Relaxed structures: Pm-3m YZn(100) on Im-3m W(100)

4 cells of YZn(100) on 5 of W(100), with [001] along [02-1]; the film is strained by −0.6% and −0.6% in the plane and +0.6% along its normal. The learned potential PET-MAD placed the film on the substrate, for up to three pairs of terminations. DFT then relaxed up to 6 Å on each side of the interface, with the rest of the substrate held and the rest of the film rigid, and the same atoms of each slab alone.

The interface (40 W, 16 Y and 16 Zn atoms), relaxed in r2SCAN+rVV10:
72
Lattice="3.1589 6.3177 0 -6.3177 3.1589 0 0 0 38.4" pbc="T T F"
W -1.573 1.579 6.781
W -4.732 4.738 6.781
W -1.573 4.738 6.781
W 1.586 4.738 6.781
W -1.573 7.897 6.781
W -6.315 3.159 8.176
W -3.156 3.159 8.176
W 0.002 3.159 8.176
W -3.156 6.318 8.176
W 0.002 6.318 8.176
W -1.579 1.58 9.826
W -4.738 4.738 9.826
W -1.579 4.738 9.826
W 1.58 4.738 9.826
W -1.579 7.897 9.826
W 0 0 11.37
W -3.159 3.159 11.37
W 0 3.159 11.37
W -3.159 6.318 11.37
W 0 6.318 11.37
W -1.579 1.58 12.967
W -4.74 4.741 12.965
W -1.581 4.737 12.965
W 1.581 4.74 12.965
W -1.578 7.896 12.965
W 0.003 0.013 14.542
W -3.161 3.147 14.541
W -0.013 3.162 14.542
W -3.159 6.318 14.512
W 0.013 6.316 14.542
W -4.746 4.748 16.125
W -1.588 4.732 16.125
W 1.587 4.747 16.125
W -1.572 7.89 16.125
W -1.579 1.58 16.186
W -3.159 6.32 17.561
W -3.254 3.108 17.669
W -6.222 3.211 17.67
W -0.052 3.256 17.67
W 0.051 6.224 17.669
Zn -1.818 4.665 19.086
Zn 1.813 4.816 19.083
Zn -4.812 4.974 19.081
Zn -1.503 7.663 19.087
Y -1.578 1.584 20.031
Y -4.74 3.165 21.235
Y -0.003 4.751 21.235
Y -3.164 6.324 21.196
Zn 0.634 2.322 22.848
Zn -2.316 3.805 22.849
Zn 2.311 5.689 22.849
Zn -0.641 7.172 22.851
Y -1.582 1.589 24.678
Y -4.741 3.168 24.678
Y -0.003 4.747 24.678
Y -3.162 6.327 24.678
Zn 0.787 2.378 26.465
Zn -2.372 3.958 26.465
Zn 2.366 5.537 26.465
Zn -0.792 7.117 26.465
Y -1.583 1.587 28.231
Y -4.742 3.166 28.231
Y -0.003 4.745 28.231
Y -3.162 6.325 28.231
Zn 0.786 2.377 30.08
Zn -2.373 3.956 30.08
Zn 2.365 5.536 30.08
Zn -0.793 7.115 30.08
Y -1.585 1.581 31.727
Y -4.744 3.16 31.727
Y -0.006 4.74 31.727
Y -3.165 6.319 31.727

The strained slab of Pm-3m YZn(100) alone (16 Y and 16 Zn atoms), relaxed in r2SCAN+rVV10:
32
Lattice="3.1589 6.3177 0 -6.3177 3.1589 0 0 0 25.6" pbc="T T F"
Zn 1.261 2.551 6.546
Zn -2.525 4.444 6.546
Zn 2.519 5.067 6.545
Zn -1.267 6.96 6.545
Y -1.582 1.597 7.875
Y -4.742 3.176 8.206
Y -0.003 4.756 8.216
Y -3.162 6.335 8.532
Zn 0.591 2.317 10.033
Zn -2.312 3.768 10.033
Zn 2.305 5.744 10.033
Zn -0.598 7.195 10.033
Y -1.583 1.598 11.881
Y -4.742 3.177 11.881
Y -0.003 4.757 11.881
Y -3.162 6.336 11.881
Zn 0.786 2.388 13.668
Zn -2.373 3.967 13.668
Zn 2.366 5.546 13.668
Zn -0.793 7.126 13.668
Y -1.583 1.596 15.434
Y -4.742 3.175 15.434
Y -0.004 4.755 15.434
Y -3.163 6.334 15.434
Zn 0.785 2.386 17.283
Zn -2.374 3.966 17.283
Zn 2.365 5.545 17.283
Zn -0.794 7.124 17.283
Y -1.586 1.59 18.931
Y -4.745 3.17 18.931
Y -0.007 4.749 18.931
Y -3.165 6.329 18.931

The interface (40 W, 16 Y and 16 Zn atoms), relaxed in r2SCAN+rVV10:
72
Lattice="3.1589 6.3177 0 -6.3177 3.1589 0 0 0 40.32" pbc="T T F"
W -1.573 1.579 7.408
W -4.732 4.738 7.408
W -1.573 4.738 7.408
W 1.586 4.738 7.408
W -1.573 7.897 7.408
W -6.315 3.159 8.803
W -3.156 3.159 8.803
W 0.002 3.159 8.803
W -3.156 6.318 8.803
W 0.002 6.318 8.803
W -1.579 1.58 10.453
W -4.738 4.738 10.453
W -1.579 4.738 10.453
W 1.58 4.738 10.453
W -1.579 7.897 10.453
W 0 0 11.997
W -3.159 3.159 11.997
W 0 3.159 11.997
W -3.159 6.318 11.997
W 0 6.318 11.997
W -1.579 1.58 13.59
W -4.742 4.741 13.601
W -1.581 4.734 13.601
W 1.582 4.743 13.601
W -1.575 7.895 13.6
W -6.312 3.164 15.155
W -3.164 3.155 15.155
W -0.004 3.164 15.155
W -3.159 6.318 15.163
W 0.005 6.313 15.155
W -1.58 1.579 16.721
W -1.601 4.734 16.796
W 1.602 4.744 16.796
W -4.743 4.761 16.796
W -1.574 7.876 16.796
W -3.189 3.119 18.24
W -6.287 3.202 18.241
W -0.041 3.188 18.241
W 0.041 6.288 18.24
W -3.16 6.319 18.347
Y -1.715 4.396 20.396
Y -5.084 4.876 20.401
Y 1.715 5.087 20.4
Y -1.233 7.763 20.397
Zn -1.577 1.58 22.383
Zn -3.161 6.323 22.387
Zn -4.752 3.152 22.708
Zn -0.002 4.727 22.707
Y 0.762 2.428 24.191
Y -2.441 3.92 24.186
Y 2.426 5.548 24.192
Y -0.769 7.037 24.186
Zn -1.585 1.575 26.01
Zn -4.743 3.155 26.01
Zn -0.005 4.734 26.01
Zn -3.164 6.313 26.01
Y 0.784 2.365 27.797
Y -2.374 3.944 27.797
Y 2.364 5.524 27.797
Y -0.795 7.103 27.797
Zn -1.582 1.577 29.572
Zn -4.741 3.156 29.572
Zn -0.003 4.736 29.572
Zn -3.162 6.315 29.572
Y 0.783 2.36 31.371
Y -2.376 3.939 31.371
Y 2.362 5.518 31.371
Y -0.797 7.098 31.371
Zn -1.583 1.57 32.994
Zn -4.742 3.15 32.994
Zn -0.004 4.729 32.994
Zn -3.162 6.308 32.994

The strained slab of Pm-3m YZn(100) alone (16 Y and 16 Zn atoms), relaxed in r2SCAN+rVV10:
32
Lattice="3.1589 6.3177 0 -6.3177 3.1589 0 0 0 25.6" pbc="T T F"
Y 0.784 2.366 6.63
Y -2.375 3.946 6.63
Y 2.364 5.525 6.63
Y -0.795 7.104 6.63
Zn -1.585 1.578 8.282
Zn -4.744 3.157 8.282
Zn -0.005 4.737 8.282
Zn -3.164 6.316 8.282
Y 0.784 2.367 10.138
Y -2.375 3.946 10.138
Y 2.364 5.526 10.138
Y -0.795 7.105 10.138
Zn -1.585 1.578 11.939
Zn -4.744 3.158 11.939
Zn -0.005 4.737 11.939
Zn -3.164 6.316 11.939
Y 0.784 2.368 13.726
Y -2.374 3.947 13.726
Y 2.364 5.527 13.726
Y -0.795 7.106 13.726
Zn -1.582 1.58 15.501
Zn -4.741 3.159 15.501
Zn -0.003 4.739 15.501
Zn -3.162 6.318 15.501
Y 0.783 2.362 17.301
Y -2.376 3.942 17.301
Y 2.362 5.521 17.301
Y -0.797 7.101 17.301
Zn -1.583 1.573 18.924
Zn -4.742 3.152 18.924
Zn -0.004 4.732 18.924
Zn -3.163 6.311 18.924
